Relaxed structures from a DFT study of an adlayer of acac on Mo(111)

They can include metastable forms and reference structures, such as a clean host or a free molecule. Learned potentials proposed many of the starting structures, and made any amorphous part.

A slab (C5H7Mo108O2), relaxed in rev-vdW-DF2 with the first 54 atoms held:
122
Lattice="13.3588 0 0 -6.6794 11.5691 0 0 0 30" pbc="T T F"
Mo 0 2.571 6
Mo 4.453 2.571 6
Mo 8.906 2.571 6
Mo -2.226 6.427 6
Mo 2.227 6.427 6
Mo 6.679 6.427 6
Mo -4.453 10.284 6
Mo 0 10.284 6
Mo 4.453 10.284 6
Mo 2.227 1.286 6.909
Mo 6.679 1.286 6.909
Mo 11.132 1.286 6.909
Mo 0 5.142 6.909
Mo 4.453 5.142 6.909
Mo 8.906 5.142 6.909
Mo -2.226 8.998 6.909
Mo 2.226 8.998 6.909
Mo 6.679 8.998 6.909
Mo 0 0 7.818
Mo 4.453 0 7.818
Mo 8.906 0 7.818
Mo -2.227 3.856 7.818
Mo 2.226 3.856 7.818
Mo 6.679 3.856 7.818
Mo -4.453 7.713 7.818
Mo 0 7.713 7.818
Mo 4.453 7.713 7.818
Mo 0 2.571 8.727
Mo 4.453 2.571 8.727
Mo 8.906 2.571 8.727
Mo -2.226 6.427 8.727
Mo 2.227 6.427 8.727
Mo 6.679 6.427 8.727
Mo -4.453 10.284 8.727
Mo 0 10.284 8.727
Mo 4.453 10.284 8.727
Mo 2.227 1.286 9.636
Mo 6.679 1.286 9.636
Mo 11.132 1.286 9.636
Mo 0 5.142 9.636
Mo 4.453 5.142 9.636
Mo 8.906 5.142 9.636
Mo -2.226 8.998 9.636
Mo 2.226 8.998 9.636
Mo 6.679 8.998 9.636
Mo 0 0 10.545
Mo 4.453 0 10.545
Mo 8.906 0 10.545
Mo -2.227 3.856 10.545
Mo 2.226 3.856 10.545
Mo 6.679 3.856 10.545
Mo -4.453 7.713 10.545
Mo 0 7.713 10.545
Mo 4.453 7.713 10.545
Mo 0.002 2.57 11.464
Mo 4.45 2.573 11.455
Mo 8.906 2.57 11.465
Mo -2.224 6.426 11.467
Mo 2.228 6.426 11.464
Mo 6.679 6.43 11.468
Mo -4.456 10.282 11.468
Mo 0.001 10.284 11.465
Mo 4.456 10.282 11.463
Mo 2.217 1.277 12.361
Mo 6.677 1.287 12.38
Mo 11.132 1.28 12.394
Mo 0.016 5.133 12.412
Mo 8.905 5.139 12.406
Mo 4.456 5.154 12.361
Mo -2.224 9 12.406
Mo 2.231 9.001 12.394
Mo 6.683 8.996 12.399
Mo 0.012 -0.001 13.298
Mo 4.433 0.007 13.28
Mo 8.897 0.005 13.291
Mo 2.244 3.846 13.303
Mo -2.221 3.864 13.304
Mo 6.663 3.87 13.28
Mo -4.438 7.704 13.305
Mo -0.003 7.705 13.304
Mo 4.459 7.703 13.298
Mo 4.463 2.565 14.145
Mo -0.001 2.567 14.256
Mo 8.897 2.589 14.26
Mo -2.206 6.415 14.264
Mo 2.229 6.43 14.256
Mo 6.687 6.389 14.267
Mo -4.416 10.296 14.267
Mo -0.02 10.283 14.26
Mo 4.462 10.278 14.28
Mo 6.665 1.294 15.01
Mo 11.128 1.289 15.015
Mo 0.054 5.111 15.044
Mo 8.913 5.129 15.041
Mo -2.212 8.999 15.041
Mo 2.221 9 15.015
Mo 6.706 8.983 15.017
Mo 2.198 1.298 15.066
Mo 4.428 5.16 15.066
Mo -2.219 3.844 15.748
Mo -4.442 7.706 15.744
Mo 0.014 7.713 15.748
Mo 2.242 11.56 15.733
Mo 4.499 0.058 15.842
Mo 2.3 3.814 15.84
Mo 6.653 3.787 15.842
Mo 4.457 7.791 15.752
Mo 6.614 11.526 15.751
O 2.486 2.053 17.053
O 3.919 4.531 17.052
C 3.702 1.519 17.479
C 4.99 3.743 17.477
H 6.858 5.008 17.529
H -3.142 10.838 17.525
C 4.819 2.357 17.74
C 3.57 0.204 18.201
C 6.061 4.513 18.202
H 5.639 1.882 18.284
H 2.595 0.138 18.709
H 5.63 5.39 18.71
H 4.381 0.034 18.921
H 6.612 3.895 18.924

A slab (C5H7Mo108O2), relaxed in rev-vdW-DF2 with the first 54 atoms held:
122
Lattice="13.3588 0 0 -6.6794 11.5691 0 0 0 30" pbc="T T F"
Mo 0 2.571 6
Mo 4.453 2.571 6
Mo 8.906 2.571 6
Mo -2.226 6.427 6
Mo 2.227 6.427 6
Mo 6.679 6.427 6
Mo -4.453 10.284 6
Mo 0 10.284 6
Mo 4.453 10.284 6
Mo 2.227 1.286 6.909
Mo 6.679 1.286 6.909
Mo 11.132 1.286 6.909
Mo 0 5.142 6.909
Mo 4.453 5.142 6.909
Mo 8.906 5.142 6.909
Mo -2.226 8.998 6.909
Mo 2.226 8.998 6.909
Mo 6.679 8.998 6.909
Mo 0 0 7.818
Mo 4.453 0 7.818
Mo 8.906 0 7.818
Mo -2.227 3.856 7.818
Mo 2.226 3.856 7.818
Mo 6.679 3.856 7.818
Mo -4.453 7.713 7.818
Mo 0 7.713 7.818
Mo 4.453 7.713 7.818
Mo 0 2.571 8.727
Mo 4.453 2.571 8.727
Mo 8.906 2.571 8.727
Mo -2.226 6.427 8.727
Mo 2.227 6.427 8.727
Mo 6.679 6.427 8.727
Mo -4.453 10.284 8.727
Mo 0 10.284 8.727
Mo 4.453 10.284 8.727
Mo 2.227 1.286 9.636
Mo 6.679 1.286 9.636
Mo 11.132 1.286 9.636
Mo 0 5.142 9.636
Mo 4.453 5.142 9.636
Mo 8.906 5.142 9.636
Mo -2.226 8.998 9.636
Mo 2.226 8.998 9.636
Mo 6.679 8.998 9.636
Mo 0 0 10.545
Mo 4.453 0 10.545
Mo 8.906 0 10.545
Mo -2.227 3.856 10.545
Mo 2.226 3.856 10.545
Mo 6.679 3.856 10.545
Mo -4.453 7.713 10.545
Mo 0 7.713 10.545
Mo 4.453 7.713 10.545
Mo -0.002 2.572 11.462
Mo 4.451 2.57 11.465
Mo 8.904 2.572 11.467
Mo -2.228 6.428 11.467
Mo 2.221 6.43 11.459
Mo 6.684 6.425 11.462
Mo -4.453 10.286 11.465
Mo 0 10.284 11.464
Mo 4.448 10.287 11.459
Mo 2.226 1.286 12.399
Mo 6.682 1.283 12.397
Mo 11.117 1.291 12.369
Mo 4.45 5.133 12.398
Mo 8.914 5.137 12.413
Mo -0.013 5.152 12.369
Mo -2.223 8.997 12.397
Mo 2.221 9.001 12.384
Mo 6.685 9.005 12.398
Mo 4.447 0.004 13.291
Mo 8.916 0.009 13.301
Mo 13.34 0.009 13.301
Mo -2.217 3.851 13.301
Mo 2.209 3.869 13.301
Mo 6.68 3.861 13.302
Mo -0.003 7.699 13.301
Mo 4.467 7.705 13.295
Mo 8.902 7.71 13.302
Mo -0.016 2.58 14.184
Mo 2.236 6.428 14.217
Mo 4.457 10.275 14.217
Mo 4.453 2.57 14.272
Mo 8.919 2.578 14.269
Mo -2.226 6.412 14.269
Mo 6.679 6.427 14.262
Mo -4.452 10.284 14.272
Mo -0.003 10.286 14.281
Mo 2.198 1.302 15.027
Mo 6.685 1.289 15.021
Mo 4.425 5.125 15.029
Mo 8.93 5.128 15.038
Mo -2.228 8.992 15.021
Mo 2.245 8.988 15.009
Mo 6.679 9.03 15.029
Mo 11.125 1.262 15.084
Mo 0.016 5.16 15.084
Mo 4.45 0.002 15.738
Mo 6.668 3.856 15.742
Mo -4.459 7.723 15.742
Mo 4.45 7.714 15.741
Mo 2.235 3.866 15.803
Mo 0.006 7.8 15.755
Mo 2.154 11.52 15.755
Mo 6.675 11.557 15.803
Mo -2.122 3.796 15.878
H 0.197 2.457 17.043
O 11.754 0.817 17.058
O 0.716 4.837 17.058
C 11.523 2.128 17.524
C -0.683 2.965 17.482
C -0.534 4.382 17.526
H 9.536 1.63 18.187
H -1.111 6.349 18.184
C 10.416 2.19 18.544
C -1.137 5.31 18.547
H 10.086 3.22 18.74
H -2.186 5.066 18.763
H 10.752 1.748 19.499
H -0.569 5.253 19.494

A slab (C5H7Mo108O2), relaxed in rev-vdW-DF2 with the first 54 atoms held:
122
Lattice="13.3588 0 0 -6.6794 11.5691 0 0 0 30" pbc="T T F"
Mo 0 2.571 6
Mo 4.453 2.571 6
Mo 8.906 2.571 6
Mo -2.226 6.427 6
Mo 2.227 6.427 6
Mo 6.679 6.427 6
Mo -4.453 10.284 6
Mo 0 10.284 6
Mo 4.453 10.284 6
Mo 2.227 1.286 6.909
Mo 6.679 1.286 6.909
Mo 11.132 1.286 6.909
Mo 0 5.142 6.909
Mo 4.453 5.142 6.909
Mo 8.906 5.142 6.909
Mo -2.226 8.998 6.909
Mo 2.226 8.998 6.909
Mo 6.679 8.998 6.909
Mo 0 0 7.818
Mo 4.453 0 7.818
Mo 8.906 0 7.818
Mo -2.227 3.856 7.818
Mo 2.226 3.856 7.818
Mo 6.679 3.856 7.818
Mo -4.453 7.713 7.818
Mo 0 7.713 7.818
Mo 4.453 7.713 7.818
Mo 0 2.571 8.727
Mo 4.453 2.571 8.727
Mo 8.906 2.571 8.727
Mo -2.226 6.427 8.727
Mo 2.227 6.427 8.727
Mo 6.679 6.427 8.727
Mo -4.453 10.284 8.727
Mo 0 10.284 8.727
Mo 4.453 10.284 8.727
Mo 2.227 1.286 9.636
Mo 6.679 1.286 9.636
Mo 11.132 1.286 9.636
Mo 0 5.142 9.636
Mo 4.453 5.142 9.636
Mo 8.906 5.142 9.636
Mo -2.226 8.998 9.636
Mo 2.226 8.998 9.636
Mo 6.679 8.998 9.636
Mo 0 0 10.545
Mo 4.453 0 10.545
Mo 8.906 0 10.545
Mo -2.227 3.856 10.545
Mo 2.226 3.856 10.545
Mo 6.679 3.856 10.545
Mo -4.453 7.713 10.545
Mo 0 7.713 10.545
Mo 4.453 7.713 10.545
Mo -0.002 2.573 11.463
Mo 4.458 2.573 11.467
Mo 8.905 2.571 11.466
Mo -2.227 6.428 11.462
Mo 2.226 6.427 11.458
Mo 6.679 6.428 11.466
Mo -4.451 10.282 11.468
Mo -0.001 10.281 11.461
Mo 4.459 10.284 11.459
Mo 2.232 1.285 12.397
Mo 6.687 1.283 12.408
Mo 11.13 1.283 12.401
Mo -0.006 5.149 12.396
Mo 4.46 5.147 12.404
Mo 8.903 5.141 12.401
Mo -2.222 8.993 12.408
Mo 2.237 9.004 12.356
Mo 6.68 8.993 12.401
Mo 0.004 0.006 13.287
Mo 2.229 3.855 13.288
Mo 6.674 3.856 13.295
Mo 11.131 3.853 13.289
Mo 0.015 7.726 13.29
Mo 4.433 7.728 13.278
Mo 8.902 7.712 13.296
Mo 2.231 11.548 13.265
Mo -2.221 11.567 13.3
Mo 2.242 6.427 14.202
Mo 4.456 10.266 14.224
Mo 8.901 2.543 14.282
Mo 0.007 2.58 14.268
Mo 4.458 2.572 14.289
Mo -2.235 6.426 14.276
Mo 6.654 6.447 14.28
Mo -4.46 10.272 14.28
Mo 0.017 10.296 14.251
Mo 2.231 1.283 15.021
Mo 6.704 1.263 15.033
Mo 11.125 1.263 15.012
Mo 8.896 5.134 15.013
Mo 0.006 5.172 15.014
Mo 4.443 5.17 15.031
Mo -2.208 8.984 15.025
Mo 6.678 9.01 15.035
Mo 2.222 9.006 15.053
Mo 0.023 0.036 15.74
Mo 4.457 -0.001 15.74
Mo 2.231 3.842 15.737
Mo -2.224 3.864 15.729
Mo 6.682 3.865 15.737
Mo 8.909 7.703 15.745
Mo 0.019 7.684 15.793
Mo 4.456 7.753 15.881
Mo 2.278 11.562 15.853
O 1.601 8.396 17.018
C 2.744 7.767 17.505
H 1.873 5.798 17.603
O 2.979 10.816 17.575
H 5.474 11.461 17.945
C 3.806 8.607 18.016
C 3.907 10.008 18.024
C 2.462 6.483 18.243
H 3.387 5.974 18.547
H 4.568 8.087 18.61
C 5.078 10.695 18.654
H 5.881 10.004 18.936
H 1.859 6.695 19.147
H 4.746 11.268 19.535

A slab (C5H7Mo108O2), relaxed in rev-vdW-DF2 with the first 54 atoms held:
122
Lattice="13.3588 0 0 -6.6794 11.5691 0 0 0 30" pbc="T T F"
Mo 0 2.571 6
Mo 4.453 2.571 6
Mo 8.906 2.571 6
Mo -2.226 6.427 6
Mo 2.227 6.427 6
Mo 6.679 6.427 6
Mo -4.453 10.284 6
Mo 0 10.284 6
Mo 4.453 10.284 6
Mo 2.227 1.286 6.909
Mo 6.679 1.286 6.909
Mo 11.132 1.286 6.909
Mo 0 5.142 6.909
Mo 4.453 5.142 6.909
Mo 8.906 5.142 6.909
Mo -2.226 8.998 6.909
Mo 2.226 8.998 6.909
Mo 6.679 8.998 6.909
Mo 0 0 7.818
Mo 4.453 0 7.818
Mo 8.906 0 7.818
Mo -2.227 3.856 7.818
Mo 2.226 3.856 7.818
Mo 6.679 3.856 7.818
Mo -4.453 7.713 7.818
Mo 0 7.713 7.818
Mo 4.453 7.713 7.818
Mo 0 2.571 8.727
Mo 4.453 2.571 8.727
Mo 8.906 2.571 8.727
Mo -2.226 6.427 8.727
Mo 2.227 6.427 8.727
Mo 6.679 6.427 8.727
Mo -4.453 10.284 8.727
Mo 0 10.284 8.727
Mo 4.453 10.284 8.727
Mo 2.227 1.286 9.636
Mo 6.679 1.286 9.636
Mo 11.132 1.286 9.636
Mo 0 5.142 9.636
Mo 4.453 5.142 9.636
Mo 8.906 5.142 9.636
Mo -2.226 8.998 9.636
Mo 2.226 8.998 9.636
Mo 6.679 8.998 9.636
Mo 0 0 10.545
Mo 4.453 0 10.545
Mo 8.906 0 10.545
Mo -2.227 3.856 10.545
Mo 2.226 3.856 10.545
Mo 6.679 3.856 10.545
Mo -4.453 7.713 10.545
Mo 0 7.713 10.545
Mo 4.453 7.713 10.545
Mo 0.002 2.576 11.467
Mo 4.447 2.567 11.466
Mo 8.904 2.57 11.462
Mo -2.221 6.431 11.458
Mo 2.23 6.426 11.462
Mo 6.679 6.426 11.462
Mo -4.448 10.283 11.468
Mo 0.001 10.288 11.462
Mo 4.453 10.284 11.462
Mo 2.228 1.285 12.401
Mo 6.675 1.285 12.392
Mo 11.134 1.295 12.405
Mo 4.452 5.136 12.392
Mo 8.903 5.139 12.382
Mo 0.018 5.151 12.383
Mo -2.209 9.007 12.383
Mo 2.228 8.998 12.392
Mo 6.69 8.993 12.404
Mo -2.214 3.865 13.293
Mo 2.199 3.868 13.306
Mo 6.673 3.852 13.287
Mo -4.437 7.718 13.294
Mo 0.006 7.716 13.275
Mo 4.456 7.722 13.296
Mo -2.23 11.537 13.305
Mo 2.238 11.565 13.297
Mo 6.676 11.566 13.306
Mo -2.198 6.442 14.158
Mo 2.226 6.434 14.235
Mo 0.006 10.279 14.235
Mo -0.019 2.587 14.259
Mo 4.438 2.562 14.282
Mo 8.909 2.561 14.259
Mo 6.673 6.431 14.261
Mo -4.449 10.261 14.262
Mo 4.471 10.291 14.263
Mo 2.215 1.279 15.026
Mo 6.682 1.277 15.012
Mo 11.126 1.312 15.039
Mo 4.449 5.146 15.014
Mo 8.905 5.14 14.993
Mo 2.214 8.99 15.027
Mo 6.701 8.975 15.037
Mo -0.029 5.182 15.12
Mo -2.205 8.95 15.12
Mo 0.012 0.005 15.747
Mo 8.916 0.009 15.742
Mo 6.663 3.844 15.734
Mo 4.465 7.715 15.741
Mo 4.455 0.073 15.758
Mo 2.294 3.822 15.759
Mo 11.068 3.906 15.79
Mo 8.92 7.633 15.789
Mo 0.074 7.754 15.876
O -1.052 4.987 17.059
O -2.886 8.165 17.061
C -0.247 6.005 17.535
C -1.601 8.353 17.534
H 1.307 4.526 17.89
C -0.672 7.324 17.944
H -2.098 10.441 17.885
C 0.89 5.436 18.371
C -1.524 9.622 18.369
H 1.707 6.155 18.506
H -0.492 9.967 18.508
H 0.061 7.747 18.643
H 0.518 5.109 19.358
H -1.997 9.466 19.354

A slab (C5H7Mo108O2), relaxed in rev-vdW-DF2 with the first 54 atoms held:
122
Lattice="13.3588 0 0 -6.6794 11.5691 0 0 0 30" pbc="T T F"
Mo 0 2.571 6
Mo 4.453 2.571 6
Mo 8.906 2.571 6
Mo -2.226 6.427 6
Mo 2.227 6.427 6
Mo 6.679 6.427 6
Mo -4.453 10.284 6
Mo 0 10.284 6
Mo 4.453 10.284 6
Mo 2.227 1.286 6.909
Mo 6.679 1.286 6.909
Mo 11.132 1.286 6.909
Mo 0 5.142 6.909
Mo 4.453 5.142 6.909
Mo 8.906 5.142 6.909
Mo -2.226 8.998 6.909
Mo 2.226 8.998 6.909
Mo 6.679 8.998 6.909
Mo 0 0 7.818
Mo 4.453 0 7.818
Mo 8.906 0 7.818
Mo -2.227 3.856 7.818
Mo 2.226 3.856 7.818
Mo 6.679 3.856 7.818
Mo -4.453 7.713 7.818
Mo 0 7.713 7.818
Mo 4.453 7.713 7.818
Mo 0 2.571 8.727
Mo 4.453 2.571 8.727
Mo 8.906 2.571 8.727
Mo -2.226 6.427 8.727
Mo 2.227 6.427 8.727
Mo 6.679 6.427 8.727
Mo -4.453 10.284 8.727
Mo 0 10.284 8.727
Mo 4.453 10.284 8.727
Mo 2.227 1.286 9.636
Mo 6.679 1.286 9.636
Mo 11.132 1.286 9.636
Mo 0 5.142 9.636
Mo 4.453 5.142 9.636
Mo 8.906 5.142 9.636
Mo -2.226 8.998 9.636
Mo 2.226 8.998 9.636
Mo 6.679 8.998 9.636
Mo 0 0 10.545
Mo 4.453 0 10.545
Mo 8.906 0 10.545
Mo -2.227 3.856 10.545
Mo 2.226 3.856 10.545
Mo 6.679 3.856 10.545
Mo -4.453 7.713 10.545
Mo 0 7.713 10.545
Mo 4.453 7.713 10.545
Mo 0 2.569 11.463
Mo 4.453 2.571 11.465
Mo 8.909 2.569 11.468
Mo -2.228 6.426 11.464
Mo 2.227 6.427 11.464
Mo 6.682 6.429 11.454
Mo -4.455 10.282 11.464
Mo -0.003 10.282 11.467
Mo 4.453 10.286 11.468
Mo 2.226 1.289 12.394
Mo 6.68 1.288 12.407
Mo 11.132 1.284 12.398
Mo 0.004 5.137 12.395
Mo 4.457 5.142 12.38
Mo 8.917 5.134 12.36
Mo -2.241 8.989 12.413
Mo 2.23 8.995 12.406
Mo 6.679 9.01 12.362
Mo 2.237 3.861 13.291
Mo 6.7 3.863 13.279
Mo 11.122 3.855 13.298
Mo -0.004 7.719 13.304
Mo 4.471 7.726 13.279
Mo 8.89 7.703 13.303
Mo -2.22 11.56 13.305
Mo 2.217 11.561 13.303
Mo 6.674 11.558 13.299
Mo 6.671 6.42 14.145
Mo -2.226 6.422 14.25
Mo -0.005 2.567 14.279
Mo 4.475 2.569 14.261
Mo 8.873 2.585 14.266
Mo 2.235 6.443 14.264
Mo 4.448 10.246 14.27
Mo -4.456 10.285 14.254
Mo -0.015 10.27 14.26
Mo 2.235 1.287 15.016
Mo 6.67 1.285 15.041
Mo 11.11 1.272 15.017
Mo 0.008 5.145 15.016
Mo 4.469 5.152 15.008
Mo -2.278 8.966 15.046
Mo 2.222 8.987 15.038
Mo 8.938 5.154 15.065
Mo 6.707 9.016 15.068
Mo 4.445 0.001 15.748
Mo 2.218 3.847 15.734
Mo 0 7.701 15.748
Mo 2.218 11.562 15.743
Mo -0.005 0.079 15.752
Mo -2.159 3.812 15.752
Mo 6.632 3.915 15.841
Mo 4.485 7.642 15.843
Mo 8.835 7.669 15.839
O 8.656 5.908 17.054
O 7.217 8.383 17.053
H 7.597 3.119 17.515
C 7.441 5.37 17.477
C 6.147 7.593 17.477
H 4.281 8.858 17.541
C 6.321 6.206 17.738
C 7.571 4.053 18.193
C 5.078 8.36 18.209
H 5.501 5.729 18.28
H 8.548 3.982 18.697
H 5.511 9.233 18.722
H 6.762 3.883 18.917
H 4.529 7.737 18.928

A slab (C10H14Mo108O4), relaxed in rev-vdW-DF2 with the first 54 atoms held:
136
Lattice="13.3588 0 0 -6.6794 11.5691 0 0 0 30" pbc="T T F"
Mo 0 2.571 6
Mo 4.453 2.571 6
Mo 8.906 2.571 6
Mo -2.226 6.427 6
Mo 2.227 6.427 6
Mo 6.679 6.427 6
Mo -4.453 10.284 6
Mo 0 10.284 6
Mo 4.453 10.284 6
Mo 2.227 1.286 6.909
Mo 6.679 1.286 6.909
Mo 11.132 1.286 6.909
Mo 0 5.142 6.909
Mo 4.453 5.142 6.909
Mo 8.906 5.142 6.909
Mo -2.226 8.998 6.909
Mo 2.226 8.998 6.909
Mo 6.679 8.998 6.909
Mo 0 0 7.818
Mo 4.453 0 7.818
Mo 8.906 0 7.818
Mo -2.227 3.856 7.818
Mo 2.226 3.856 7.818
Mo 6.679 3.856 7.818
Mo -4.453 7.713 7.818
Mo 0 7.713 7.818
Mo 4.453 7.713 7.818
Mo 0 2.571 8.727
Mo 4.453 2.571 8.727
Mo 8.906 2.571 8.727
Mo -2.226 6.427 8.727
Mo 2.227 6.427 8.727
Mo 6.679 6.427 8.727
Mo -4.453 10.284 8.727
Mo 0 10.284 8.727
Mo 4.453 10.284 8.727
Mo 2.227 1.286 9.636
Mo 6.679 1.286 9.636
Mo 11.132 1.286 9.636
Mo 0 5.142 9.636
Mo 4.453 5.142 9.636
Mo 8.906 5.142 9.636
Mo -2.226 8.998 9.636
Mo 2.226 8.998 9.636
Mo 6.679 8.998 9.636
Mo 0 0 10.545
Mo 4.453 0 10.545
Mo 8.906 0 10.545
Mo -2.227 3.856 10.545
Mo 2.226 3.856 10.545
Mo 6.679 3.856 10.545
Mo -4.453 7.713 10.545
Mo 0 7.713 10.545
Mo 4.453 7.713 10.545
Mo 0.002 2.571 11.467
Mo 4.45 2.576 11.461
Mo 8.905 2.569 11.469
Mo -2.224 6.427 11.472
Mo 2.226 6.427 11.464
Mo 6.68 6.431 11.47
Mo -4.451 10.281 11.471
Mo -0.003 10.284 11.47
Mo 4.453 10.281 11.457
Mo 2.213 1.277 12.367
Mo 6.682 1.285 12.383
Mo 11.134 1.278 12.375
Mo 0.009 5.128 12.406
Mo 8.912 5.137 12.401
Mo 4.457 5.169 12.361
Mo -2.224 9.001 12.403
Mo 2.216 8.997 12.352
Mo 6.697 8.992 12.361
Mo 4.433 0.02 13.289
Mo 2.25 3.847 13.317
Mo 11.135 3.848 13.312
Mo 6.658 3.87 13.299
Mo -4.449 7.717 13.313
Mo 0.005 7.717 13.312
Mo 4.456 7.722 13.3
Mo -6.662 11.553 13.283
Mo 2.211 11.554 13.291
Mo 4.466 2.581 14.129
Mo 4.458 10.284 14.139
Mo 0.014 2.553 14.244
Mo 8.885 2.573 14.242
Mo 2.218 6.433 14.217
Mo 6.691 6.401 14.232
Mo 0.002 10.303 14.241
Mo -2.205 6.428 14.256
Mo -4.442 10.316 14.252
Mo 6.669 1.305 15.034
Mo 11.128 1.26 15.005
Mo 0.049 5.104 15.042
Mo 8.918 5.127 15.036
Mo -2.212 9.011 15.034
Mo 2.187 1.312 15.093
Mo 4.423 5.223 15.074
Mo 2.223 8.979 15.056
Mo 6.694 8.961 15.065
Mo -2.222 3.847 15.745
Mo 8.984 0.008 15.84
Mo 4.499 0.063 15.837
Mo 2.317 3.829 15.845
Mo 6.664 3.8 15.848
Mo -4.379 7.675 15.755
Mo -0.05 7.678 15.756
Mo 4.453 7.824 15.831
Mo 6.566 11.54 15.845
O 2.614 2.089 17.056
O 3.892 4.645 17.068
O 3.01 8.823 17.053
O 5.881 8.825 17.067
C 3.878 1.599 17.427
H 6.907 5.123 17.446
C 4.989 3.921 17.505
C 3.153 10.145 17.482
C 5.726 10.155 17.479
H 1.121 11.116 17.518
H -5.631 11.178 17.529
C 4.941 2.528 17.711
C 4.435 10.694 17.745
H -3.056 10.952 17.66
C 6.074 4.741 18.15
C 1.945 10.684 18.201
C 6.92 10.711 18.207
H 11.109 0.072 18.289
C 3.799 0.346 18.263
H 5.783 2.11 18.269
H 5.659 5.687 18.528
H 1.406 9.87 18.712
H 7.486 9.905 18.703
H 4.712 0.18 18.851
H 2.928 0.368 18.94
H 2.203 11.473 18.921
H 6.651 11.487 18.937
H 6.586 4.202 18.959

A slab (C10H14Mo108O4), relaxed in rev-vdW-DF2 with the first 54 atoms held:
136
Lattice="13.3588 0 0 -6.6794 11.5691 0 0 0 30" pbc="T T F"
Mo 0 2.571 6
Mo 4.453 2.571 6
Mo 8.906 2.571 6
Mo -2.226 6.427 6
Mo 2.227 6.427 6
Mo 6.679 6.427 6
Mo -4.453 10.284 6
Mo 0 10.284 6
Mo 4.453 10.284 6
Mo 2.227 1.286 6.909
Mo 6.679 1.286 6.909
Mo 11.132 1.286 6.909
Mo 0 5.142 6.909
Mo 4.453 5.142 6.909
Mo 8.906 5.142 6.909
Mo -2.226 8.998 6.909
Mo 2.226 8.998 6.909
Mo 6.679 8.998 6.909
Mo 0 0 7.818
Mo 4.453 0 7.818
Mo 8.906 0 7.818
Mo -2.227 3.856 7.818
Mo 2.226 3.856 7.818
Mo 6.679 3.856 7.818
Mo -4.453 7.713 7.818
Mo 0 7.713 7.818
Mo 4.453 7.713 7.818
Mo 0 2.571 8.727
Mo 4.453 2.571 8.727
Mo 8.906 2.571 8.727
Mo -2.226 6.427 8.727
Mo 2.227 6.427 8.727
Mo 6.679 6.427 8.727
Mo -4.453 10.284 8.727
Mo 0 10.284 8.727
Mo 4.453 10.284 8.727
Mo 2.227 1.286 9.636
Mo 6.679 1.286 9.636
Mo 11.132 1.286 9.636
Mo 0 5.142 9.636
Mo 4.453 5.142 9.636
Mo 8.906 5.142 9.636
Mo -2.226 8.998 9.636
Mo 2.226 8.998 9.636
Mo 6.679 8.998 9.636
Mo 0 0 10.545
Mo 4.453 0 10.545
Mo 8.906 0 10.545
Mo -2.227 3.856 10.545
Mo 2.226 3.856 10.545
Mo 6.679 3.856 10.545
Mo -4.453 7.713 10.545
Mo 0 7.713 10.545
Mo 4.453 7.713 10.545
Mo -0.001 2.57 11.471
Mo 4.455 2.565 11.464
Mo 8.905 2.573 11.469
Mo -2.224 6.425 11.459
Mo 2.227 6.43 11.464
Mo 6.68 6.428 11.463
Mo -4.457 10.287 11.47
Mo 0.001 10.282 11.47
Mo 4.448 10.283 11.47
Mo 2.225 1.287 12.394
Mo 6.683 1.291 12.389
Mo 11.131 1.293 12.404
Mo 0.016 5.128 12.358
Mo 4.456 5.125 12.353
Mo 8.907 5.135 12.38
Mo -2.225 9.01 12.358
Mo 2.22 8.99 12.417
Mo 6.671 8.997 12.399
Mo 8.909 0 13.315
Mo -2.211 3.871 13.293
Mo 2.231 3.863 13.269
Mo 6.67 3.871 13.29
Mo -4.436 7.724 13.282
Mo -0.012 7.698 13.311
Mo 4.446 7.695 13.307
Mo -2.237 11.552 13.301
Mo 6.672 11.566 13.309
Mo -2.233 6.421 14.135
Mo 4.461 2.575 14.209
Mo 8.895 2.585 14.25
Mo 2.228 6.403 14.218
Mo 6.695 6.434 14.186
Mo -4.467 10.236 14.238
Mo 0.006 10.298 14.235
Mo 4.437 10.279 14.244
Mo -0.012 2.598 14.252
Mo 2.222 1.294 15.009
Mo 6.671 1.278 15.028
Mo 11.123 1.3 15.036
Mo 4.45 5.128 15.049
Mo 8.898 5.156 15.027
Mo 2.202 8.967 15.043
Mo 6.646 8.971 15.033
Mo 0.061 5.141 15.072
Mo -2.198 9.013 15.062
Mo 6.666 11.561 15.736
Mo 4.427 0.025 15.751
Mo 8.902 0.004 15.753
Mo 11.072 3.913 15.843
Mo -4.409 7.657 15.849
Mo -0.06 7.665 15.832
Mo 4.481 7.69 15.799
Mo 2.286 3.781 15.864
Mo 6.635 3.82 15.877
O 4.62 5.967 17.03
O -1.66 8.378 17.042
O -0.226 5.91 17.053
H -1.309 3.115 17.495
C 5.747 5.276 17.483
C -1.438 5.375 17.481
H 7.041 6.99 17.546
C -2.744 7.591 17.455
O 3.225 3.552 17.607
H -4.589 8.876 17.568
C -2.561 6.203 17.734
H 3.934 1.071 17.996
C 5.553 3.943 18.024
C 4.395 3.158 18.058
C -1.309 4.049 18.18
C 6.727 6.161 18.209
C -3.779 8.376 18.218
H 9.989 5.73 18.297
H 7.617 5.598 18.528
H 6.394 3.549 18.608
C 4.388 1.808 18.703
H -0.319 3.964 18.655
H -3.313 9.247 18.706
H -2.099 3.882 18.923
H 5.388 1.468 18.996
H -4.311 7.77 18.963
H 6.247 6.605 19.105
H 3.718 1.813 19.578
